Relaxed structures: Au3In2 with Pt on 6 of 12 Au sites

The cell and atoms relaxed within their starting symmetry. The learned potential PET-MAD chose the sites of any additives.

The crystal (Au6In8Pt6), relaxed in r2SCAN:
{"group": "C2/m", "cell": {"a": 11.186, "b": 9.169, "c": 9.571, "beta": 125.38}, "sites": [["Au", "2a", 0, 0, 0], ["Au", "2b", 0, 0.5, 0], ["Au", "4f", 0.25, 0.25, 0.5], ["Au", "4i", 0.2354, 0.5, 0.6649], ["In", "4i", 0.0005, 0, 0.6686], ["In", "4i", 0.001, 0.5, 0.6829], ["In", "8j", 0.2488, 0.2593, 0.1661], ["Pt", "4i", 0.2401, 0, 0.6617], ["Pt", "8j", 0.0085, 0.2468, 0.8357]]}
